Relaxed structures from a DFT study of Ni(dmap)2 adsorbed on Ni/Si-terminated NiSi(111)

They can include metastable forms and reference structures, such as a clean host or a free molecule. Learned potentials proposed many of the starting structures, and made any amorphous part.

A slab (C10H24N2Ni57O2Si64, net moment 0.6 μB), relaxed in rev-vdW-DF2 with the first 68 atoms held:
159
Lattice="12.7812 0 0 -2.3901 12.0786 0 0 0 27.5" pbc="T T F"
Si 12.391 1.375 6
Si 5.402 4.395 6
Si 11.195 7.415 6
Si 4.207 10.434 6
Ni 7.761 0.351 6.214
Ni 0.773 3.371 6.214
Ni 6.566 6.391 6.214
Ni -0.422 9.41 6.214
Si 2.795 2.331 6.349
Si 8.588 5.351 6.349
Si 1.6 8.37 6.349
Si 7.393 11.39 6.349
Si 8.068 2.721 6.425
Si 1.08 5.741 6.425
Si 6.873 8.76 6.425
Si -0.115 11.78 6.425
Ni 10.09 1.681 6.56
Ni 3.102 4.701 6.56
Ni 8.895 7.721 6.56
Ni 1.907 10.74 6.56
Si 5.46 0.657 6.774
Si 11.253 3.677 6.774
Si 4.265 6.697 6.774
Si 10.058 9.716 6.774
Ni 4.741 2.824 7.511
Ni 10.534 5.844 7.511
Ni 3.546 8.863 7.511
Ni 9.339 11.883 7.511
Ni 1.213 1.257 7.78
Ni 7.007 4.277 7.78
Ni 0.018 7.296 7.78
Ni 5.811 10.316 7.78
Si 7.483 0.404 8.517
Si 0.494 3.424 8.517
Si 6.288 6.443 8.517
Si -0.701 9.463 8.517
Ni 8.646 2.4 8.731
Ni 1.658 5.42 8.731
Ni 7.451 8.439 8.731
Ni 0.463 11.459 8.731
Si 10.668 1.36 8.866
Si 3.16 1.75 8.942
Si 3.68 4.379 8.866
Si 8.953 4.77 8.942
Si 9.473 7.399 8.866
Si 1.965 7.789 8.942
Si 2.485 10.419 8.866
Si 7.758 10.809 8.942
Ni 5.182 0.71 9.077
Ni 10.975 3.73 9.077
Ni 3.987 6.749 9.077
Ni 9.78 9.769 9.077
Si 6.345 2.706 9.291
Si -0.643 5.725 9.291
Si 5.15 8.745 9.291
Si -1.838 11.765 9.291
Ni -0.167 1.853 10.028
Ni 5.627 4.873 10.028
Ni -1.362 7.892 10.028
Ni 4.432 10.912 10.028
Ni 9.087 0.286 10.296
Ni 2.099 3.305 10.296
Ni 7.892 6.325 10.296
Ni 0.903 9.345 10.296
Si 8.368 2.453 11.033
Si 1.38 5.472 11.033
Si 7.173 8.492 11.033
Si 0.185 11.512 11.033
Ni 3.731 1.41 11.225
Ni 9.512 4.445 11.231
Ni 8.316 10.514 11.194
Ni 2.526 7.475 11.252
Si 5.733 0.358 11.408
Si 11.525 3.381 11.41
Si 4.52 6.383 11.412
Si 10.292 9.42 11.431
Si 2.826 9.849 11.445
Si 11.035 0.776 11.473
Ni 6.044 2.717 11.538
Si 4.033 3.768 11.492
Si 9.797 6.83 11.515
Ni -0.951 5.761 11.573
Ni 4.86 8.772 11.578
Ni -2.134 11.794 11.567
Si 6.056 10.757 11.701
Si 1.449 1.717 11.795
Si 7.228 4.725 11.797
Si 0.233 7.761 11.787
Ni 0.694 3.896 12.534
Ni 6.483 6.886 12.495
Ni -0.519 9.941 12.541
Ni 7.619 0.86 12.644
Ni 9.931 2.305 12.844
Ni 2.928 5.289 12.856
Ni 8.67 8.423 12.924
Ni 1.819 11.365 12.926
Si 3.437 1.332 13.629
Si 9.198 4.379 13.627
Si 2.141 7.309 13.646
Ni 3.284 9.398 13.639
Ni 11.513 0.452 13.717
Ni 4.551 3.421 13.733
Ni 10.285 6.487 13.723
Si 6.604 2.498 13.831
Ni 5.757 10.329 13.84
Si -0.566 5.337 13.935
Si 5.092 8.146 13.891
Si -1.711 11.428 13.906
Ni 1.063 1.607 13.988
Si 11.899 2.822 13.986
Ni 6.869 4.702 14.017
Si 4.879 5.761 14.018
Ni -0.192 7.62 13.98
Si 10.666 8.869 13.999
Si 9.284 0.322 14.074
Si 3.852 11.637 14.08
Si 1.083 9.51 14.217
Si 2.307 3.493 14.255
Si 8.083 6.588 14.252
Si 8.282 10.366 14.281
O 4.172 12.069 15.78
H 9.771 2.25 15.865
Ni 6.153 11.437 16.026
O 7.93 10.359 16.053
H 1.398 11.442 16.145
H 11.399 0.683 16.297
H 5.454 8.379 16.278
H 3.482 9.629 16.257
H 4.232 1.028 16.613
H -2.027 10.823 16.566
C 9.438 2.16 16.906
C 1.949 12.045 16.882
H 8.38 2.454 16.956
C 3.415 11.66 16.957
H 10.124 9.245 17.107
C 10.984 0.293 17.242
C 3.655 10.172 17.201
C 8.666 10.845 17.206
C 10.092 10.328 17.292
N 9.581 0.765 17.376
C 5.487 8.564 17.359
H 10.037 2.85 17.532
N 5.048 9.938 17.644
H 6.528 8.435 17.69
H 6.272 0.16 17.776
H 4.847 7.817 17.87
H 2.934 9.777 17.947
H 1.485 11.887 17.868
H 11.605 0.69 18.071
H 8.101 10.434 18.065
H 10.488 10.52 18.302
C 9.204 0.757 18.799
H 8.141 1.01 18.903
C 5.103 10.112 19.104
H 6.997 11.853 19.242
H 9.798 1.508 19.355
H 4.746 11.106 19.399
H 6.132 9.977 19.462
H 4.465 9.354 19.603

A slab (C10H24N2Ni57O2Si64), relaxed in rev-vdW-DF2 with the first 68 atoms held:
159
Lattice="12.7812 0 0 -2.3901 12.0786 0 0 0 27.5" pbc="T T F"
Si 12.391 1.375 6
Si 5.402 4.395 6
Si 11.195 7.415 6
Si 4.207 10.434 6
Ni 7.761 0.351 6.214
Ni 0.773 3.371 6.214
Ni 6.566 6.391 6.214
Ni -0.422 9.41 6.214
Si 2.795 2.331 6.349
Si 8.588 5.351 6.349
Si 1.6 8.37 6.349
Si 7.393 11.39 6.349
Si 8.068 2.721 6.425
Si 1.08 5.741 6.425
Si 6.873 8.76 6.425
Si -0.115 11.78 6.425
Ni 10.09 1.681 6.56
Ni 3.102 4.701 6.56
Ni 8.895 7.721 6.56
Ni 1.907 10.74 6.56
Si 5.46 0.657 6.774
Si 11.253 3.677 6.774
Si 4.265 6.697 6.774
Si 10.058 9.716 6.774
Ni 4.741 2.824 7.511
Ni 10.534 5.844 7.511
Ni 3.546 8.863 7.511
Ni 9.339 11.883 7.511
Ni 1.213 1.257 7.78
Ni 7.007 4.277 7.78
Ni 0.018 7.296 7.78
Ni 5.811 10.316 7.78
Si 7.483 0.404 8.517
Si 0.494 3.424 8.517
Si 6.288 6.443 8.517
Si -0.701 9.463 8.517
Ni 8.646 2.4 8.731
Ni 1.658 5.42 8.731
Ni 7.451 8.439 8.731
Ni 0.463 11.459 8.731
Si 10.668 1.36 8.866
Si 3.16 1.75 8.942
Si 3.68 4.379 8.866
Si 8.953 4.77 8.942
Si 9.473 7.399 8.866
Si 1.965 7.789 8.942
Si 2.485 10.419 8.866
Si 7.758 10.809 8.942
Ni 5.182 0.71 9.077
Ni 10.975 3.73 9.077
Ni 3.987 6.749 9.077
Ni 9.78 9.769 9.077
Si 6.345 2.706 9.291
Si -0.643 5.725 9.291
Si 5.15 8.745 9.291
Si -1.838 11.765 9.291
Ni -0.167 1.853 10.028
Ni 5.627 4.873 10.028
Ni -1.362 7.892 10.028
Ni 4.432 10.912 10.028
Ni 9.087 0.286 10.296
Ni 2.099 3.305 10.296
Ni 7.892 6.325 10.296
Ni 0.903 9.345 10.296
Si 8.368 2.453 11.033
Si 1.38 5.472 11.033
Si 7.173 8.492 11.033
Si 0.185 11.512 11.033
Ni 3.747 1.419 11.238
Ni 9.515 4.469 11.24
Ni 2.541 7.459 11.225
Ni 8.312 10.486 11.25
Si 11.521 3.388 11.393
Si 4.561 6.412 11.408
Si 10.324 9.42 11.424
Si 5.787 0.378 11.464
Si 11.024 0.763 11.471
Ni 6.063 2.719 11.541
Si 4.046 3.774 11.463
Si 9.83 6.835 11.455
Si 2.853 9.827 11.483
Ni -0.935 5.767 11.568
Ni 4.873 8.777 11.587
Ni -2.127 11.795 11.579
Si 1.451 1.711 11.771
Si 7.212 4.722 11.759
Si 0.256 7.758 11.788
Si 6.009 10.823 11.804
Ni 0.695 3.887 12.49
Ni -0.508 9.925 12.529
Ni 6.482 6.919 12.629
Ni 7.697 0.943 12.657
Ni 9.954 2.316 12.801
Ni 2.941 5.315 12.821
Ni 1.734 11.347 12.831
Ni 8.731 8.36 12.867
Si 3.422 1.333 13.606
Si 9.2 4.369 13.598
Si 2.23 7.381 13.623
Si 7.957 10.423 13.649
Ni 11.489 0.42 13.702
Ni 4.468 3.43 13.71
Ni 10.303 6.456 13.671
Ni 3.316 9.508 13.734
Ni 6.801 4.447 13.911
Si -0.537 5.323 13.912
Si 4.903 5.754 13.935
Si -1.766 11.342 13.949
Ni 1.052 1.546 13.956
Si 11.922 2.796 13.961
Ni -0.144 7.61 13.976
Si 5.279 8.421 13.951
Si 10.693 8.83 14.022
Ni 5.637 10.698 13.988
Si 3.673 11.928 13.996
Si 2.244 3.495 14.195
Si 8.086 6.51 14.223
Si 1.087 9.541 14.229
Si 9.293 0.57 14.338
Si 6.069 2.246 14.793
Ni 8.421 2.606 14.838
O 7.734 6.393 15.857
H 3.258 0.965 16.309
H 10.727 4.084 16.269
H 9.635 5.692 16.299
O 5.793 2.221 16.441
H 3.625 5.717 16.548
H 3.431 3.489 16.61
H 10.817 2.375 16.743
N 8.863 3.175 16.805
C 8.655 5.793 16.799
C 10.329 3.334 16.961
H 2.156 12.017 17.003
H 7.081 4.312 17.091
C 3.917 0.824 17.18
C 8.157 4.417 17.301
H 9.014 1.153 17.415
C 4.784 2.052 17.434
C 3.94 3.32 17.574
C 3.953 5.726 17.599
H 9.126 7.757 17.567
H 7.408 1.889 17.657
C 8.483 2.063 17.722
H 4.592 6.61 17.748
N 4.708 4.516 17.893
H 10.569 3.632 18.001
C 8.803 6.779 17.951
H 3.276 0.626 18.053
H 3.049 5.834 18.242
H 3.142 3.129 18.333
H 5.339 1.885 18.379
H 8.283 4.407 18.401
H 7.84 6.91 18.468
H 9.549 6.42 18.676
H 8.77 2.324 18.759
C 5.175 4.526 19.27
H 5.774 5.431 19.45
H 5.812 3.654 19.474
H 4.334 4.518 20.002

A slab (C10H24N2Ni57O2Si64), relaxed in rev-vdW-DF2 with the first 68 atoms held:
159
Lattice="12.7812 0 0 -2.3901 12.0786 0 0 0 27.5" pbc="T T F"
Si 12.391 1.375 6
Si 5.402 4.395 6
Si 11.195 7.415 6
Si 4.207 10.434 6
Ni 7.761 0.351 6.214
Ni 0.773 3.371 6.214
Ni 6.566 6.391 6.214
Ni -0.422 9.41 6.214
Si 2.795 2.331 6.349
Si 8.588 5.351 6.349
Si 1.6 8.37 6.349
Si 7.393 11.39 6.349
Si 8.068 2.721 6.425
Si 1.08 5.741 6.425
Si 6.873 8.76 6.425
Si -0.115 11.78 6.425
Ni 10.09 1.681 6.56
Ni 3.102 4.701 6.56
Ni 8.895 7.721 6.56
Ni 1.907 10.74 6.56
Si 5.46 0.657 6.774
Si 11.253 3.677 6.774
Si 4.265 6.697 6.774
Si 10.058 9.716 6.774
Ni 4.741 2.824 7.511
Ni 10.534 5.844 7.511
Ni 3.546 8.863 7.511
Ni 9.339 11.883 7.511
Ni 1.213 1.257 7.78
Ni 7.007 4.277 7.78
Ni 0.018 7.296 7.78
Ni 5.811 10.316 7.78
Si 7.483 0.404 8.517
Si 0.494 3.424 8.517
Si 6.288 6.443 8.517
Si -0.701 9.463 8.517
Ni 8.646 2.4 8.731
Ni 1.658 5.42 8.731
Ni 7.451 8.439 8.731
Ni 0.463 11.459 8.731
Si 10.668 1.36 8.866
Si 3.16 1.75 8.942
Si 3.68 4.379 8.866
Si 8.953 4.77 8.942
Si 9.473 7.399 8.866
Si 1.965 7.789 8.942
Si 2.485 10.419 8.866
Si 7.758 10.809 8.942
Ni 5.182 0.71 9.077
Ni 10.975 3.73 9.077
Ni 3.987 6.749 9.077
Ni 9.78 9.769 9.077
Si 6.345 2.706 9.291
Si -0.643 5.725 9.291
Si 5.15 8.745 9.291
Si -1.838 11.765 9.291
Ni -0.167 1.853 10.028
Ni 5.627 4.873 10.028
Ni -1.362 7.892 10.028
Ni 4.432 10.912 10.028
Ni 9.087 0.286 10.296
Ni 2.099 3.305 10.296
Ni 7.892 6.325 10.296
Ni 0.903 9.345 10.296
Si 8.368 2.453 11.033
Si 1.38 5.472 11.033
Si 7.173 8.492 11.033
Si 0.185 11.512 11.033
Ni 3.723 1.419 11.215
Ni 9.509 4.449 11.228
Ni 2.53 7.485 11.245
Ni 8.329 10.473 11.236
Si 5.738 0.365 11.413
Si 11.513 3.372 11.414
Si 4.539 6.405 11.414
Si 10.347 9.416 11.423
Si 11.01 0.767 11.491
Si 4.022 3.792 11.497
Si 9.806 6.822 11.504
Si 2.835 9.851 11.487
Ni -2.141 11.796 11.546
Ni 6.045 2.741 11.571
Ni -0.956 5.754 11.554
Ni 4.849 8.791 11.588
Si 1.442 1.713 11.786
Si 7.22 4.748 11.797
Si 0.242 7.745 11.759
Si 6.04 10.787 11.796
Ni 7.684 0.892 12.536
Ni 0.697 3.886 12.498
Ni 6.474 6.941 12.536
Ni -0.507 9.948 12.588
Ni 9.921 2.324 12.857
Ni 2.944 5.364 12.863
Ni 8.785 8.389 12.925
Ni 1.749 11.4 12.865
Si 3.401 1.389 13.6
Si 9.164 4.369 13.618
Si 2.215 7.441 13.62
Si 8.008 10.438 13.63
Ni 11.495 0.468 13.721
Ni 4.504 3.491 13.728
Ni 10.3 6.462 13.713
Ni 3.277 9.537 13.752
Si -1.703 11.479 13.847
Si 6.441 2.353 13.94
Si -0.539 5.316 13.856
Ni -0.131 7.596 13.938
Ni 1.051 1.653 13.984
Si 11.88 2.842 14.019
Ni 6.827 4.641 13.996
Si 4.895 5.872 14.039
Si 5.208 8.386 13.957
Ni 5.646 10.665 13.989
Si 3.716 11.909 13.991
Si 10.736 8.893 14.11
Si 8.069 6.56 14.219
Si 9.267 0.514 14.267
Si 2.279 3.56 14.252
Si 1.047 9.612 14.282
O 0.434 9.687 15.917
H 1.429 6.268 15.979
H 3.667 0.299 16.123
Ni -1.012 8.365 16.128
H 9.563 10.614 16.192
O 10.395 7.134 16.307
H -1.212 11.634 16.42
H 9.867 4.445 16.468
H -0.534 5.267 16.484
H 2.549 11.239 16.657
C 1.567 11.664 16.909
C 1.517 6.601 17.021
H 2.164 7.492 17.05
C 0.53 10.576 17.078
H 8.599 5.439 17.225
C 9.632 5.083 17.335
C 9.588 10.348 17.255
C -0.871 11.12 17.334
C -0.738 5.784 17.436
C 10.595 6.263 17.409
H 8.96 9.458 17.405
H 1.993 5.796 17.616
N 0.186 6.936 17.55
N -1.815 10.037 17.666
H 9.173 11.194 17.84
H 4.055 0.14 17.855
H 0.828 9.914 17.909
H -0.837 11.882 18.14
H 9.7 4.47 18.247
H -0.559 5.061 18.259
H 10.385 6.815 18.356
C 0.346 7.281 18.97
H 0.966 8.183 19.074
C -1.815 9.801 19.114
H 10.367 8.91 19.347
H -0.629 7.454 19.436
H 0.85 6.456 19.512
H -0.794 9.655 19.484
H 10.525 10.667 19.65

A slab (C10H24N2Ni57O2Si64), relaxed in rev-vdW-DF2 with the first 68 atoms held:
159
Lattice="12.7812 0 0 -2.3901 12.0786 0 0 0 27.5" pbc="T T F"
Si 12.391 1.375 6
Si 5.402 4.395 6
Si 11.195 7.415 6
Si 4.207 10.434 6
Ni 7.761 0.351 6.214
Ni 0.773 3.371 6.214
Ni 6.566 6.391 6.214
Ni -0.422 9.41 6.214
Si 2.795 2.331 6.349
Si 8.588 5.351 6.349
Si 1.6 8.37 6.349
Si 7.393 11.39 6.349
Si 8.068 2.721 6.425
Si 1.08 5.741 6.425
Si 6.873 8.76 6.425
Si -0.115 11.78 6.425
Ni 10.09 1.681 6.56
Ni 3.102 4.701 6.56
Ni 8.895 7.721 6.56
Ni 1.907 10.74 6.56
Si 5.46 0.657 6.774
Si 11.253 3.677 6.774
Si 4.265 6.697 6.774
Si 10.058 9.716 6.774
Ni 4.741 2.824 7.511
Ni 10.534 5.844 7.511
Ni 3.546 8.863 7.511
Ni 9.339 11.883 7.511
Ni 1.213 1.257 7.78
Ni 7.007 4.277 7.78
Ni 0.018 7.296 7.78
Ni 5.811 10.316 7.78
Si 7.483 0.404 8.517
Si 0.494 3.424 8.517
Si 6.288 6.443 8.517
Si -0.701 9.463 8.517
Ni 8.646 2.4 8.731
Ni 1.658 5.42 8.731
Ni 7.451 8.439 8.731
Ni 0.463 11.459 8.731
Si 10.668 1.36 8.866
Si 3.16 1.75 8.942
Si 3.68 4.379 8.866
Si 8.953 4.77 8.942
Si 9.473 7.399 8.866
Si 1.965 7.789 8.942
Si 2.485 10.419 8.866
Si 7.758 10.809 8.942
Ni 5.182 0.71 9.077
Ni 10.975 3.73 9.077
Ni 3.987 6.749 9.077
Ni 9.78 9.769 9.077
Si 6.345 2.706 9.291
Si -0.643 5.725 9.291
Si 5.15 8.745 9.291
Si -1.838 11.765 9.291
Ni -0.167 1.853 10.028
Ni 5.627 4.873 10.028
Ni -1.362 7.892 10.028
Ni 4.432 10.912 10.028
Ni 9.087 0.286 10.296
Ni 2.099 3.305 10.296
Ni 7.892 6.325 10.296
Ni 0.903 9.345 10.296
Si 8.368 2.453 11.033
Si 1.38 5.472 11.033
Si 7.173 8.492 11.033
Si 0.185 11.512 11.033
Ni 3.742 1.421 11.245
Ni 9.533 4.435 11.204
Ni 2.529 7.468 11.238
Ni 8.311 10.498 11.232
Si 5.759 0.381 11.401
Si 11.546 3.382 11.416
Si 4.52 6.376 11.414
Si 10.325 9.428 11.412
Si 2.835 9.84 11.438
Si 11.02 0.782 11.485
Si 4.038 3.769 11.502
Si 9.816 6.812 11.494
Ni 4.846 8.76 11.541
Ni 6.065 2.747 11.557
Ni -0.938 5.762 11.573
Ni -2.134 11.81 11.593
Si 1.453 1.721 11.794
Si 7.246 4.737 11.75
Si 0.24 7.763 11.791
Si 6.016 10.791 11.864
Ni 0.705 3.901 12.546
Ni 6.475 6.909 12.499
Ni -0.512 9.942 12.53
Ni 7.644 0.957 12.611
Ni 1.767 11.353 12.847
Ni 9.935 2.346 12.85
Ni 2.942 5.303 12.859
Ni 8.731 8.384 12.858
Si 3.47 1.337 13.647
Si 9.205 4.414 13.578
Si 2.179 7.348 13.639
Si 8.074 10.469 13.609
Ni 10.293 6.514 13.726
Ni 3.29 9.45 13.654
Ni 11.484 0.485 13.751
Ni 4.57 3.428 13.757
Si 5.154 8.257 13.85
Ni 6.842 4.671 13.908
Si -0.572 5.349 13.943
Si 3.768 11.784 13.938
Ni 1.071 1.59 13.987
Si 11.912 2.842 14.013
Si 4.883 5.803 14.026
Ni -0.166 7.63 13.98
Si 10.691 8.89 14.032
Si -1.757 11.394 13.962
Si 6.55 2.376 14.14
Ni 5.714 10.51 14.111
Si 9.25 0.579 14.231
Si 2.325 3.491 14.245
Si 8.069 6.57 14.219
Si 1.077 9.539 14.224
O 7.078 2.052 15.807
Ni 7.775 0.211 15.962
H 7.536 4.054 15.979
O 6.331 10.69 16.14
H 9.534 2.836 16.175
H 2.31 11.221 16.233
H 5.852 7.917 16.344
H 3.925 9.619 16.437
H 10.698 0.992 16.749
C 7.501 3.171 16.655
H 7.456 8.461 16.907
C 8.947 2.981 17.098
C 6.381 8.469 17.138
H 4.754 0.663 17.17
H 5.489 3.707 17.162
C 2.58 11.664 17.201
C 5.889 9.904 17.25
C 4.377 10.022 17.359
H 9.3 3.941 17.541
N 4.015 11.457 17.466
C 6.429 3.469 17.684
C 10.567 1.321 17.789
N 9.215 1.849 17.989
H 11.351 2.074 18.023
H 1.961 11.19 17.988
H 6.222 7.933 18.087
H 3.974 9.456 18.223
H 6.359 10.346 18.153
H 6.719 4.349 18.28
H 10.719 0.449 18.443
H 6.238 2.633 18.366
C 4.309 11.931 18.83
H 6.373 0.89 18.934
H 5.384 11.886 19.03
C 9.047 2.224 19.391
H 8.034 2.598 19.582
H 3.765 11.315 19.573
H 9.768 3.017 19.689
H 9.221 1.35 20.037
